Relaxed structures from a DFT study of interstitial O near the interface of amorphous SiO2 on amorphous InGaZnO4

They can include metastable forms and reference structures, such as a clean host or a free molecule. Learned potentials proposed many of the starting structures, and made any amorphous part.

A periodic cell (Ga20In20O151Si35Zn20, charge +2), relaxed in r2SCAN:
246
Lattice="11 0 0 0 11 0 0 0 26.3236" pbc="T T T"
O 6.836 4.561 0.014
O 7.54 9.958 0.127
Si 9.224 10.081 0.108
O 6.683 1.897 0.416
O 4.599 3.728 0.545
O 1.5 7.486 0.533
O 9.679 0.514 0.592
Zn 8.796 2.152 0.622
Zn 0.442 5.711 0.571
Ga 6.219 0.165 0.709
O 2.107 2.472 0.672
O 1.977 10.401 0.692
In 5.336 5.778 0.899
O 9.508 5.974 0.966
O 9.878 8.977 1.15
O 6.519 7.564 1.298
Ga 0.708 8.737 1.777
Zn 3.044 3.733 1.937
In 8.618 7.458 1.954
In 1.702 0.939 2.058
O 9.025 3.205 2.224
O 1.078 4.683 2.192
O 3.647 9.327 2.424
O 6.14 10.722 2.487
O 4.321 5.32 2.685
Zn 5.767 8.777 2.674
Ga 10.677 3.599 2.868
O 2.668 8.386 2.881
O 0.67 10.217 3.034
O 10.957 7.461 3.072
O 5.98 2.749 3.177
O 3.391 10.541 3.196
O 0.438 1.994 3.335
O 3.163 2.182 3.322
Zn 7.841 2.452 3.507
O 8.113 8.512 3.683
Ga 5.615 4.441 3.78
Zn 3.753 6.873 3.838
In 5.031 1.033 3.924
O 7.082 5.554 3.91
Zn 0.813 5.866 3.899
Zn 7.487 10.285 4.082
O 8.556 0.838 4.344
O 5.225 7.979 4.335
Ga 1.912 9.837 4.359
O 10.401 4.499 4.51
In 10.622 0.655 4.705
In 9.936 8.12 4.799
O 2.422 6.106 4.931
Ga 2.626 2.156 5.131
Zn 6.841 7.227 5.102
O 5.998 10.701 5.223
O 1.817 0.495 5.361
O 4.798 4.556 5.432
In 8.471 4.864 5.385
O 7.316 3.114 5.584
O 10.892 9.749 5.599
O 2.734 8.922 5.684
O 4.326 1.836 5.843
O 8.622 6.895 5.87
Zn 4.954 9.19 5.993
O 1.911 3.53 6.136
O 0.2 6.955 6.087
Ga 3.191 4.936 6.297
O 10.198 1.853 6.371
Zn 10.957 3.653 6.407
In 8.043 1.311 6.5
Ga 1.904 7.47 6.524
Ga 5.673 3.487 6.733
O 6.244 7.901 7.003
O 8.347 10.319 7.022
O 9.488 4.729 7.295
In 2.085 10.431 7.325
O 3.04 6.347 7.446
Ga 10.049 6.571 7.534
Zn 10.188 9.715 7.528
Ga 4.542 0.934 7.618
O 6.177 1.781 7.627
O 4.261 10.111 7.605
O 6.632 4.882 7.651
O 4.024 3.861 7.874
Ga 7.588 8.846 7.85
O 2.773 1.273 8.096
O 1.552 8.564 8.133
O 9.275 8.103 8.25
Zn 10.423 1.623 8.439
Zn 5.726 6.597 8.439
O 0.347 10.94 8.431
O 8.534 2.188 8.491
Ga 2.444 3.006 8.501
Ga 7.984 4.011 8.634
O 0.6 3.247 8.714
O 0.414 6.105 8.767
In 2.31 6.959 9.414
Ga 6.746 1.483 9.501
O 4.367 7.645 9.502
O 6.921 9.284 9.515
O 4.994 0.726 9.702
Ga 10.806 4.651 9.691
In 4.793 9.614 9.801
O 6.632 3.321 9.928
Zn 4.85 4.109 9.868
O 8.969 4.931 9.916
Zn 0.918 9.673 10.046
O 3.152 3.023 10.261
O 6.318 6.168 10.42
O 3.527 5.545 10.57
O 2.835 10.137 10.74
O 10.314 10.428 10.832
O 7.662 0.735 10.892
In 8.382 9.679 10.96
In 3.164 1.13 11.055
O 1.388 8.014 11.069
Ga 7.958 5.874 11.225
O 0.568 4.99 11.332
Ga 4.796 6.745 11.343
O 9.786 2.571 11.401
Zn 2.392 4.278 11.549
O 8.975 7.346 11.652
Ga 10.589 0.956 11.867
In 7.757 2.669 11.874
O 1.29 1.657 11.985
O 4.785 8.544 12.021
O 5.698 2.524 12.339
In 0.149 6.939 12.36
Zn 10.585 3.877 12.63
O 7.604 4.672 12.575
In 2.704 8.958 12.754
O 7.59 9.501 12.864
O 3.607 1.126 13.111
O 4.578 5.759 13.075
O 9.914 0.086 13.409
O 2.198 6.896 13.376
O 2.472 4.199 13.47
Ga 5.759 9.227 13.545
Si 5.122 1.564 13.554
O 10.22 5.541 13.635
Zn 8.515 7.91 13.571
O 5.941 0.16 13.659
O 10.412 8.427 13.689
O 1.362 10.205 13.738
Zn 7.911 0.212 13.84
In 5.967 4.258 13.916
Si 3.125 5.659 13.905
In 1.906 2.077 14.029
O 8.217 2.132 14.016
O 10.851 2.714 14.14
Si 10.832 9.923 14.148
O 6.617 7.764 14.387
O 4.066 9.242 14.502
O 5.127 2.569 14.791
Si 9.462 2.592 14.985
Si 9.749 5.5 15.188
O 8.642 6.697 15.396
O 9.077 4.073 15.525
O 3.426 5.682 15.488
O 6.36 5.325 15.557
Si 6.985 6.767 15.63
O 10.358 10.07 15.707
O 2.085 2.074 16.002
O 0.032 5.73 16.12
Si 4.029 9.728 16.076
O 9.717 1.592 16.219
O 5.36 10.628 16.251
O 7.878 10.819 16.414
O 2.718 10.563 16.487
Si 9.487 0.051 16.652
Si 3.577 5.144 17.021
O 6.63 7.456 17.041
O 4.374 3.763 17.067
O 4.194 8.495 17.093
Si 6.491 0.217 17.222
Si 2.442 1.037 17.156
O 6.292 1.812 17.395
O 2.073 4.982 17.624
Si 0.564 5.559 17.627
Si 4.941 2.55 17.944
Si 5.235 7.535 17.873
O 3.767 1.437 18.02
O 4.439 6.141 17.968
O 1.229 0.962 18.224
O 9.875 10.815 18.189
O 0.561 7.051 18.262
O 10.559 4.611 18.485
O 6.454 10.542 18.693
Si 10.874 0.768 19.055
O 10.03 2.135 19.287
O 5.704 8.101 19.326
O 5.331 3.118 19.422
O 2.59 8.158 19.599
Si 1.141 7.438 19.704
Si 10.298 3.647 19.756
Si 5.854 9.632 19.88
O 4.34 10.006 20.341
O 3.08 4.041 20.413
O 0.22 0.098 20.476
O 0.144 8.455 20.473
O 1.322 6.086 20.565
O 0.606 3.574 20.691
Si 4.659 3.881 20.657
O 9.081 4.212 20.709
O 5.216 5.393 20.873
Si 3.311 8.879 20.865
Si 1.741 4.624 21.073
O 6.737 9.8 21.219
Si 0.579 9.776 21.316
O 2.152 9.643 21.699
O 4.014 7.705 21.764
O 4.898 3.048 22.028
Si 4.968 6.44 22.074
Si 8.774 4.012 22.281
O 6.442 6.97 22.447
O 7.485 3.083 22.505
O 1.889 4.754 22.677
O 10.793 9.83 22.711
Si 6.719 10.392 22.739
O 6.042 0.859 22.833
O 8.86 8.05 22.932
Si 6.063 2.455 22.963
O 10.097 3.435 23.006
O 8.484 5.422 23.139
O 8.289 10.626 23.116
Si 7.787 6.915 23.285
O 4.337 5.604 23.353
Si 9.407 9.512 23.418
O 6.02 9.387 23.779
Si 2.895 5.048 23.882
O 5.762 2.896 24.507
Si 10.521 3.402 24.566
O 2.938 3.661 24.745
O 0.685 2.308 24.787
O 2.325 6.28 24.798
O 7.472 6.958 24.904
O 2.815 9.039 25.039
O 9.7 9.509 25.005
O 2.938 0.897 25.061
O 10.867 4.886 25.182
O 9.092 3.128 25.337
Si 2.203 2.341 25.365
In 8.665 5.24 25.572
In 6.069 8.503 25.581
Si 2.705 7.554 25.712
Si 3.102 10.456 25.826
Si 5.918 3.205 26.074
O 4.269 7.291 26.219
O 4.711 10.335 26.297

A periodic cell (Ga20In20O151Si35Zn20, charge +2), relaxed in r2SCAN:
246
Lattice="11 0 0 0 11 0 0 0 26.3236" pbc="T T T"
O 6.844 4.581 0.034
O 4.727 10.32 0.009
O 7.553 9.964 0.096
Si 9.237 10.094 0.089
O 6.675 1.921 0.427
O 9.663 0.544 0.525
O 1.496 7.481 0.515
Zn 8.799 2.178 0.618
O 4.604 3.777 0.575
Zn 0.41 5.76 0.577
Ga 6.246 0.176 0.696
O 2.151 2.486 0.722
O 2.005 10.396 0.776
In 5.352 5.827 0.915
O 9.482 6.04 0.953
O 9.895 9.035 1.182
O 6.486 7.628 1.297
Ga 0.733 8.745 1.804
In 8.573 7.522 1.931
O 3.632 8.463 1.872
Zn 3.019 3.85 1.955
In 1.962 0.968 2.168
O 9.077 3.227 2.216
O 1.073 4.709 2.181
O 6.202 10.742 2.478
Zn 5.45 8.92 2.575
O 4.365 5.391 2.717
O 2.683 8.222 2.822
Ga 10.742 3.552 2.869
O 10.944 7.439 3.052
O 6.033 2.763 3.194
O 0.801 10.132 3.16
O 3.55 10.847 3.231
O 0.494 1.941 3.317
O 3.177 2.505 3.425
Zn 7.893 2.451 3.478
O 8.162 8.51 3.716
Ga 5.62 4.446 3.783
O 7.078 5.583 3.933
Zn 0.839 5.88 3.862
Zn 7.538 10.303 3.912
In 5.061 1.081 3.964
Zn 3.85 6.871 3.967
Ga 2.324 9.944 4.213
O 8.626 0.839 4.293
O 5.245 8.115 4.354
O 10.448 4.465 4.521
In 10.696 0.596 4.689
In 10.011 8.154 4.78
O 2.437 6.09 4.945
Zn 6.917 7.313 5.023
Ga 2.637 2.197 5.16
O 6.227 10.835 5.283
O 1.828 0.518 5.397
O 4.811 4.568 5.449
In 8.496 4.874 5.354
O 7.339 3.128 5.606
O 2.724 8.947 5.659
O 10.612 9.819 5.768
O 4.323 1.835 5.896
O 8.677 6.897 5.868
Zn 5.12 9.296 6.005
O 0.234 6.981 6.089
O 1.923 3.512 6.286
Ga 3.206 4.938 6.32
In 7.966 1.224 6.4
O 10.178 1.822 6.363
Zn 10.934 3.627 6.377
Ga 1.933 7.493 6.499
Ga 5.696 3.494 6.733
O 6.289 7.916 6.996
O 9.491 4.734 7.302
In 2.072 10.452 7.275
O 3.075 6.38 7.437
Ga 10.036 6.596 7.492
O 8.221 10.493 7.517
O 6.18 1.813 7.634
Zn 10.088 9.796 7.641
O 4.288 10.123 7.576
Ga 4.555 0.948 7.659
O 6.619 4.889 7.692
O 4.043 3.876 7.896
Ga 7.572 8.822 7.951
O 2.792 1.239 8.212
O 1.601 8.599 8.15
O 9.271 8.098 8.295
Zn 10.4 1.631 8.382
Zn 5.7 6.588 8.401
O 8.536 2.201 8.488
Ga 2.431 3.012 8.452
O 0.371 10.967 8.485
Ga 8.002 4.015 8.612
O 0.592 3.23 8.751
O 0.409 6.127 8.752
Ga 6.856 1.444 9.438
In 2.311 6.945 9.393
O 4.371 7.624 9.499
O 5.075 0.686 9.706
Ga 10.801 4.665 9.654
O 6.883 9.071 9.652
Zn 4.879 4.103 9.834
In 4.797 9.593 9.783
O 8.966 4.917 9.932
O 6.662 3.272 9.951
Zn 0.938 9.631 9.978
O 3.167 3.03 10.244
O 6.273 6.073 10.432
O 3.489 5.551 10.571
O 2.847 10.106 10.731
O 10.331 10.337 10.833
O 7.706 0.684 10.905
In 3.149 1.114 10.947
In 8.4 9.577 10.965
O 1.378 8.007 11.064
Ga 7.932 5.855 11.211
O 0.547 4.976 11.32
Ga 4.774 6.725 11.328
O 9.794 2.532 11.399
Zn 2.38 4.26 11.521
O 8.943 7.329 11.668
Ga 10.588 0.905 11.814
In 7.769 2.677 11.831
O 1.284 1.606 11.943
O 4.768 8.505 12.039
O 5.727 2.518 12.373
In 0.152 6.912 12.35
Zn 10.597 3.849 12.611
O 7.62 4.66 12.588
In 2.693 8.949 12.732
O 7.586 9.468 12.893
O 3.608 1.093 13.032
O 4.56 5.72 13.072
O 9.901 0.054 13.37
O 2.187 6.874 13.368
Si 5.1 1.518 13.527
O 2.441 4.17 13.45
O 10.235 5.509 13.631
Zn 8.509 7.872 13.598
Ga 5.736 9.183 13.551
O 5.934 0.127 13.652
O 10.403 8.401 13.676
O 1.347 10.192 13.737
Zn 7.906 0.207 13.754
In 5.959 4.248 13.882
Si 3.103 5.625 13.895
In 1.899 2.023 13.971
O 8.204 2.103 14
O 10.844 2.678 14.119
Si 10.816 9.9 14.133
O 6.603 7.713 14.381
O 4.051 9.225 14.505
O 5.077 2.55 14.752
Si 9.455 2.558 14.967
Si 9.753 5.463 15.18
O 8.633 6.657 15.376
O 9.072 4.039 15.505
O 6.357 5.274 15.549
O 3.408 5.651 15.478
Si 6.977 6.719 15.63
O 10.324 10.044 15.682
O 2.125 2.029 15.944
O 0.019 5.699 16.128
Si 4.02 9.703 16.083
O 9.709 1.561 16.202
O 5.341 10.62 16.244
O 7.859 10.797 16.424
O 2.702 10.525 16.502
Si 9.466 0.023 16.644
Si 3.563 5.119 17.014
O 6.626 7.406 17.038
Si 2.435 1.014 17.138
O 4.372 3.741 17.05
O 4.204 8.47 17.091
Si 6.474 0.201 17.222
O 6.272 1.799 17.379
O 2.063 4.944 17.617
Si 0.553 5.523 17.637
Si 4.928 2.536 17.948
Si 5.235 7.506 17.881
O 3.749 1.425 18.01
O 4.428 6.117 17.959
O 1.198 0.982 18.173
O 9.875 10.784 18.174
O 0.553 7.013 18.271
O 10.549 4.568 18.484
O 6.429 10.531 18.69
Si 10.866 0.747 19.039
O 10.009 2.1 19.287
O 5.715 8.084 19.322
O 5.319 3.101 19.419
O 2.581 8.116 19.605
Si 1.13 7.398 19.718
Si 10.291 3.61 19.764
Si 5.842 9.618 19.885
O 4.32 9.976 20.326
O 0.252 0.063 20.439
O 3.079 4.016 20.42
O 0.136 8.422 20.478
O 1.304 6.042 20.571
O 0.612 3.525 20.678
Si 4.659 3.865 20.666
O 9.085 4.18 20.718
O 5.214 5.379 20.863
Si 3.301 8.847 20.867
Si 1.734 4.582 21.086
O 6.723 9.815 21.218
Si 0.575 9.751 21.31
O 2.144 9.609 21.701
O 4.017 7.684 21.761
O 4.912 3.034 22.031
Si 4.964 6.415 22.078
Si 8.786 3.999 22.298
O 6.438 6.947 22.445
O 7.494 3.074 22.529
O 1.875 4.702 22.686
O 10.777 9.838 22.692
Si 6.713 10.392 22.75
O 6.044 0.862 22.866
O 8.854 8.047 22.905
Si 6.068 2.459 22.992
O 10.116 3.43 23.016
O 8.497 5.421 23.125
O 8.284 10.616 23.127
O 4.316 5.571 23.335
Si 7.79 6.907 23.274
Si 9.403 9.499 23.417
O 6.005 9.377 23.766
Si 2.874 5.039 23.891
O 5.754 2.921 24.525
Si 10.525 3.409 24.585
O 0.686 2.32 24.841
O 2.93 3.667 24.777
O 2.284 6.3 24.75
O 7.485 6.962 24.89
O 9.713 9.473 25.001
O 2.936 0.892 25.123
O 2.812 9.052 25.071
O 10.86 4.896 25.195
O 9.08 3.146 25.327
Si 2.208 2.344 25.42
In 8.663 5.255 25.579
In 6.072 8.499 25.572
Si 2.71 7.545 25.696
Si 3.106 10.446 25.889
O 4.309 7.201 26.041
Si 5.911 3.237 26.097

A periodic cell (Ga20In20O151Si35Zn20, charge +1, net moment 1 μB), relaxed in r2SCAN:
246
Lattice="11 0 0 0 11 0 0 0 26.3236" pbc="T T T"
O 6.839 4.573 0.006
O 4.748 10.325 0
O 7.566 9.95 0.102
Si 9.243 10.062 0.094
O 6.708 1.913 0.394
O 9.697 0.514 0.499
O 1.451 7.492 0.467
Zn 8.823 2.147 0.602
O 4.616 3.741 0.573
Zn 0.397 5.747 0.597
Ga 6.271 0.173 0.674
O 2.148 2.487 0.719
O 2.078 10.438 0.759
In 5.329 5.81 0.899
O 9.475 6.035 0.976
O 6.479 7.558 1.216
O 9.864 9.002 1.204
O 3.556 8.405 1.827
Ga 0.671 8.667 1.832
In 8.48 7.499 1.926
Zn 3.022 3.822 1.962
In 1.933 0.945 2.157
O 9.066 3.203 2.198
O 1.066 4.692 2.194
O 6.208 10.835 2.471
O 4.335 5.359 2.706
O 2.631 8.13 2.75
Zn 5.091 9.276 2.783
Ga 10.72 3.543 2.87
O 10.934 7.405 3.082
O 0.828 10.115 3.113
O 6.018 2.788 3.173
O 0.466 1.921 3.302
O 3.621 10.707 3.293
O 3.159 2.397 3.402
Zn 7.874 2.445 3.469
O 8.151 8.512 3.713
Ga 5.622 4.463 3.782
O 7.068 5.605 3.914
Zn 0.814 5.85 3.91
Zn 7.506 10.291 3.924
In 5.051 1.127 3.987
Zn 3.858 6.829 3.986
O 8.593 0.835 4.296
O 5.196 8.123 4.347
Ga 2.264 9.97 4.272
O 10.41 4.451 4.515
In 10.658 0.609 4.704
In 9.979 8.139 4.79
O 2.429 6.079 4.946
Zn 6.892 7.344 4.999
Ga 2.614 2.193 5.173
O 6.162 10.809 5.257
O 1.81 0.517 5.393
O 4.792 4.573 5.441
In 8.464 4.885 5.367
O 7.309 3.133 5.586
O 2.707 8.93 5.664
O 10.659 9.802 5.734
O 4.305 1.858 5.896
O 8.641 6.903 5.87
Zn 5.075 9.286 6.03
O 0.213 6.951 6.084
O 1.892 3.528 6.239
Ga 3.185 4.936 6.332
In 7.974 1.256 6.422
O 10.165 1.829 6.36
Zn 10.912 3.628 6.4
Ga 1.904 7.489 6.519
Ga 5.67 3.498 6.738
O 6.263 7.917 6.991
O 9.469 4.736 7.297
In 2.046 10.441 7.307
O 3.053 6.376 7.446
O 8.236 10.453 7.404
Ga 10.027 6.586 7.506
O 6.158 1.81 7.624
Zn 10.098 9.775 7.622
O 4.252 10.128 7.592
Ga 4.527 0.953 7.678
O 6.606 4.894 7.673
O 4.011 3.875 7.894
Ga 7.562 8.823 7.932
O 1.568 8.575 8.141
O 2.756 1.26 8.161
O 9.257 8.093 8.282
Zn 10.381 1.62 8.409
Zn 5.694 6.596 8.415
O 8.509 2.203 8.472
Ga 2.411 3.013 8.487
O 0.349 10.956 8.477
Ga 7.975 4.018 8.622
O 0.571 3.237 8.742
O 0.399 6.115 8.757
Ga 6.812 1.468 9.445
In 2.297 6.956 9.408
O 4.357 7.633 9.505
O 6.874 9.116 9.624
O 5.027 0.709 9.693
Ga 10.787 4.663 9.674
In 4.783 9.604 9.806
O 6.633 3.298 9.937
Zn 4.853 4.104 9.866
O 8.953 4.922 9.924
Zn 0.917 9.661 10.033
O 3.142 3.025 10.259
O 6.279 6.104 10.433
O 3.492 5.547 10.579
O 2.839 10.124 10.749
O 7.661 0.699 10.877
O 10.305 10.371 10.861
In 3.147 1.126 11.021
In 8.367 9.643 10.971
O 1.379 8.005 11.077
Ga 7.929 5.848 11.229
O 0.541 4.979 11.33
Ga 4.775 6.729 11.34
O 9.761 2.54 11.414
Zn 2.367 4.268 11.543
O 8.951 7.314 11.671
Ga 10.569 0.926 11.854
In 7.73 2.646 11.853
O 1.27 1.628 11.974
O 4.766 8.517 12.038
O 5.685 2.51 12.35
In 0.133 6.92 12.354
Zn 10.557 3.857 12.619
O 7.599 4.645 12.588
In 2.691 8.941 12.749
O 7.581 9.482 12.887
O 3.589 1.109 13.089
O 4.562 5.733 13.082
O 9.907 0.073 13.417
O 2.182 6.877 13.383
O 2.45 4.179 13.469
Ga 5.747 9.203 13.549
Si 5.098 1.542 13.551
O 10.217 5.519 13.642
Zn 8.503 7.883 13.579
O 5.92 0.139 13.659
O 10.401 8.407 13.689
O 1.354 10.184 13.748
Zn 7.895 0.201 13.825
In 5.951 4.23 13.911
Si 3.108 5.636 13.905
In 1.887 2.051 14.011
O 8.2 2.113 14.022
O 10.839 2.7 14.14
Si 10.822 9.903 14.145
O 6.601 7.734 14.395
O 4.056 9.219 14.511
O 5.096 2.543 14.792
Si 9.452 2.568 14.982
Si 9.742 5.474 15.19
O 8.63 6.668 15.4
O 9.073 4.048 15.535
O 3.41 5.662 15.492
O 6.349 5.292 15.559
Si 6.973 6.734 15.631
O 10.35 10.04 15.706
O 2.075 2.04 15.988
O 0.021 5.714 16.128
Si 4.025 9.703 16.082
O 9.711 1.565 16.217
O 5.356 10.603 16.261
O 7.872 10.793 16.425
O 2.714 10.535 16.497
Si 9.481 0.024 16.649
Si 3.568 5.126 17.022
O 6.625 7.421 17.047
Si 2.437 1.015 17.149
O 4.366 3.746 17.067
O 4.193 8.473 17.102
Si 6.487 0.196 17.227
O 6.287 1.792 17.388
O 2.065 4.96 17.628
Si 0.553 5.532 17.633
Si 4.937 2.533 17.939
Si 5.234 7.512 17.881
O 3.761 1.421 18.013
O 4.43 6.122 17.974
O 1.228 0.938 18.222
O 9.877 10.778 18.183
O 0.547 7.018 18.282
O 10.551 4.572 18.479
O 6.453 10.53 18.703
Si 10.874 0.73 19.05
O 10.024 2.093 19.278
O 5.711 8.087 19.329
O 5.339 3.097 19.413
O 2.582 8.13 19.603
Si 1.139 7.399 19.722
Si 10.299 3.603 19.75
Si 5.853 9.617 19.89
O 4.331 9.986 20.33
O 3.092 4 20.41
O 0.22 0.054 20.467
O 0.146 8.411 20.5
O 1.334 6.042 20.57
O 0.619 3.526 20.665
Si 4.673 3.857 20.656
O 9.088 4.158 20.706
O 5.217 5.374 20.86
Si 3.309 8.857 20.863
Si 1.749 4.573 21.072
O 6.727 9.796 21.233
Si 0.578 9.745 21.326
O 2.154 9.621 21.7
O 4.023 7.688 21.752
O 4.929 3.021 22.019
Si 4.969 6.418 22.069
Si 8.794 3.981 22.286
O 6.445 6.946 22.433
O 7.51 3.046 22.527
O 1.885 4.678 22.673
O 10.795 9.819 22.72
Si 6.721 10.369 22.766
O 6.053 0.841 22.869
O 8.869 8.03 22.881
Si 6.077 2.44 22.985
O 10.129 3.426 23.009
O 8.501 5.406 23.091
O 8.295 10.592 23.142
O 4.316 5.578 23.326
Si 7.804 6.89 23.254
Si 9.413 9.47 23.426
O 6.018 9.359 23.79
Si 2.866 5.066 23.878
O 5.747 2.906 24.511
Si 10.535 3.415 24.58
O 2.25 6.352 24.675
O 0.706 2.333 24.829
O 2.925 3.719 24.801
O 7.511 6.944 24.866
O 9.713 9.42 25.011
O 2.977 0.932 25.093
O 2.816 9.081 25.054
O 10.862 4.902 25.195
O 9.095 3.142 25.324
Si 2.224 2.369 25.417
In 8.667 5.253 25.594
In 6.079 8.461 25.594
Si 2.683 7.566 25.661
Si 3.14 10.48 25.856
O 4.264 7.181 26.023
Si 5.923 3.224 26.082

A periodic cell (Ga20In20O151Si35Zn20), relaxed in r2SCAN:
246
Lattice="11 0 0 0 11 0 0 0 26.3236" pbc="T T T"
O 6.806 4.625 0.072
O 7.541 9.998 0.112
Si 9.223 10.133 0.054
O 4.673 10.375 0.055
O 9.674 0.605 0.359
O 6.671 1.94 0.392
O 1.396 7.605 0.359
O 4.568 3.778 0.518
Zn 8.815 2.225 0.594
Zn 0.383 5.867 0.566
Ga 6.228 0.203 0.72
O 2.147 2.515 0.725
O 1.974 10.498 0.723
In 5.244 5.864 0.976
O 9.473 6.13 0.989
O 6.463 7.582 1.193
O 9.891 9.129 1.177
Ga 0.814 8.897 1.721
In 8.483 7.647 1.851
Zn 3.078 3.82 1.974
O 1.086 4.741 2.12
In 1.916 1.029 2.2
O 9.126 3.263 2.173
O 2.987 7.147 2.487
O 2.791 8.599 2.493
O 6.12 10.74 2.48
Zn 4.743 9.302 2.701
O 4.462 5.169 2.774
Ga 10.743 3.677 2.944
O 0.137 7.585 2.997
O 0.784 10.299 3.093
O 6.114 2.697 3.172
O 3.553 10.849 3.292
O 0.508 2.055 3.39
Zn 7.986 2.423 3.433
O 3.193 2.461 3.433
Zn 1.396 6.186 3.428
O 8.231 8.502 3.703
Ga 5.727 4.34 3.854
Zn 7.478 10.249 3.878
In 5.074 1.117 4.024
O 7.065 5.598 3.988
Zn 4.095 6.728 4.061
O 8.608 0.792 4.242
Ga 2.24 9.895 4.183
O 5.26 8.211 4.294
O 10.32 4.44 4.575
In 10.672 0.596 4.67
In 10.091 8.037 4.737
O 2.535 6.078 5.004
Zn 6.955 7.382 4.965
Ga 2.591 2.167 5.168
O 6.232 10.836 5.288
O 1.797 0.494 5.39
In 8.453 4.898 5.434
O 4.821 4.504 5.478
O 7.3 3.125 5.612
O 2.713 8.926 5.625
O 10.638 9.767 5.682
O 4.273 1.794 5.911
O 8.689 6.93 5.888
Zn 5.115 9.296 6.008
O 0.267 6.971 6.144
O 10.144 1.809 6.34
O 1.907 3.481 6.312
Zn 10.905 3.622 6.313
In 7.957 1.212 6.375
Ga 3.21 4.89 6.354
Ga 1.985 7.446 6.495
Ga 5.706 3.485 6.792
O 6.279 7.903 6.968
O 9.492 4.736 7.35
In 2.055 10.42 7.256
O 8.235 10.453 7.44
O 3.114 6.337 7.479
Ga 10.068 6.596 7.522
O 6.164 1.784 7.629
Zn 10.099 9.755 7.552
O 4.279 10.105 7.577
Ga 4.529 0.933 7.678
O 6.637 4.896 7.699
O 4.041 3.826 7.922
Ga 7.584 8.797 7.915
O 1.649 8.563 8.149
O 2.767 1.205 8.224
O 9.278 8.091 8.318
Zn 10.391 1.598 8.357
Zn 5.693 6.585 8.399
O 0.35 10.921 8.435
O 8.518 2.183 8.476
Ga 2.408 2.974 8.468
Ga 8.017 4.005 8.629
O 0.579 3.188 8.784
O 0.418 6.106 8.795
Ga 6.852 1.439 9.432
In 2.322 6.932 9.409
O 4.384 7.612 9.518
O 6.88 9.081 9.608
O 5.059 0.684 9.702
Ga 10.806 4.633 9.673
In 4.794 9.588 9.775
O 6.65 3.274 9.937
Zn 4.862 4.071 9.87
O 8.975 4.877 9.97
Zn 0.941 9.625 9.969
O 3.147 3.01 10.26
O 6.302 6.088 10.445
O 3.516 5.529 10.593
O 2.859 10.098 10.75
O 10.338 10.33 10.846
O 7.691 0.676 10.887
In 8.399 9.604 10.916
In 3.159 1.102 10.986
O 1.396 7.991 11.077
Ga 7.947 5.835 11.235
O 0.56 4.956 11.337
Ga 4.798 6.715 11.338
O 9.778 2.515 11.422
Zn 2.384 4.249 11.542
O 8.976 7.3 11.665
Ga 10.587 0.894 11.818
In 7.746 2.659 11.823
O 1.285 1.593 11.966
O 4.774 8.492 12.048
In 0.147 6.9 12.339
O 5.711 2.507 12.357
Zn 10.58 3.831 12.614
O 7.614 4.641 12.604
In 2.698 8.929 12.726
O 7.584 9.457 12.833
O 3.609 1.101 13.069
O 4.58 5.72 13.095
O 9.93 0.054 13.396
O 2.193 6.862 13.383
Si 5.114 1.531 13.544
O 2.468 4.164 13.474
Ga 5.76 9.194 13.534
O 5.938 0.127 13.649
O 10.223 5.5 13.63
Zn 8.517 7.885 13.564
Zn 7.916 0.204 13.682
O 10.415 8.386 13.688
O 1.371 10.162 13.764
In 5.964 4.215 13.912
Si 3.121 5.624 13.902
In 1.902 2.024 13.99
O 8.215 2.096 14.003
O 10.858 2.686 14.146
Si 10.832 9.885 14.138
O 6.634 7.754 14.414
O 4.071 9.22 14.508
O 5.108 2.524 14.793
Si 9.461 2.547 14.969
Si 9.75 5.452 15.175
O 8.647 6.648 15.407
O 9.078 4.027 15.525
O 3.411 5.665 15.494
O 6.351 5.297 15.555
Si 6.994 6.73 15.635
O 10.34 10.024 15.695
O 2.1 2.027 15.969
O 0.037 5.686 16.107
Si 4.04 9.703 16.074
O 9.709 1.548 16.211
O 5.356 10.622 16.263
O 2.724 10.522 16.508
O 7.873 10.772 16.473
Si 9.48 0.007 16.644
Si 3.576 5.135 17.021
Si 2.454 1.011 17.139
O 4.37 3.752 17.068
O 6.651 7.407 17.06
O 4.221 8.473 17.093
Si 6.487 0.204 17.235
O 6.298 1.804 17.393
O 2.075 4.978 17.638
Si 0.555 5.526 17.616
Si 4.944 2.538 17.936
Si 5.253 7.513 17.88
O 3.772 1.423 18.009
O 4.442 6.126 17.976
O 1.244 0.954 18.214
O 9.908 10.764 18.173
O 0.512 7.017 18.258
O 10.56 4.559 18.461
O 6.422 10.552 18.718
Si 10.889 0.731 19.034
O 10.031 2.087 19.266
O 5.711 8.097 19.332
O 5.335 3.103 19.414
O 2.543 8.132 19.577
Si 10.308 3.598 19.736
Si 1.099 7.405 19.698
Si 5.82 9.631 19.893
O 4.287 9.982 20.309
O 3.098 4.046 20.402
O 0.236 0.063 20.454
O 1.291 6.049 20.547
O 0.109 8.421 20.477
O 0.63 3.523 20.652
Si 4.676 3.874 20.653
O 9.094 4.159 20.679
Si 3.275 8.845 20.842
O 5.246 5.383 20.853
Si 1.741 4.593 21.058
O 6.668 9.826 21.248
Si 0.555 9.745 21.314
O 3.99 7.673 21.72
O 2.125 9.595 21.697
O 4.918 3.042 22.018
Si 4.966 6.429 22.055
Si 8.782 4.005 22.26
O 6.417 7.005 22.427
O 7.509 3.05 22.485
O 1.881 4.716 22.655
O 10.765 9.838 22.699
O 8.841 8.055 22.844
Si 6.686 10.403 22.779
O 6.026 0.877 22.898
Si 6.077 2.478 22.988
O 10.118 3.474 22.999
O 8.462 5.434 23.022
O 8.268 10.62 23.113
Si 7.786 6.909 23.232
O 4.323 5.585 23.309
Si 9.377 9.491 23.4
O 5.99 9.402 23.816
Si 2.865 5.092 23.863
O 5.783 2.987 24.503
Si 10.501 3.496 24.578
O 2.278 6.396 24.642
O 2.901 3.747 24.781
O 7.5 6.966 24.843
O 0.666 2.413 24.853
O 2.804 9.146 25.012
O 9.657 9.431 24.984
O 2.93 0.975 25.077
O 10.819 4.988 25.177
O 9.049 3.225 25.303
Si 2.191 2.415 25.424
Si 2.665 7.628 25.625
In 6.056 8.488 25.61
In 8.623 5.308 25.653
Si 3.085 10.53 25.849
Si 5.909 3.275 26.09
O 4.222 7.293 26.093
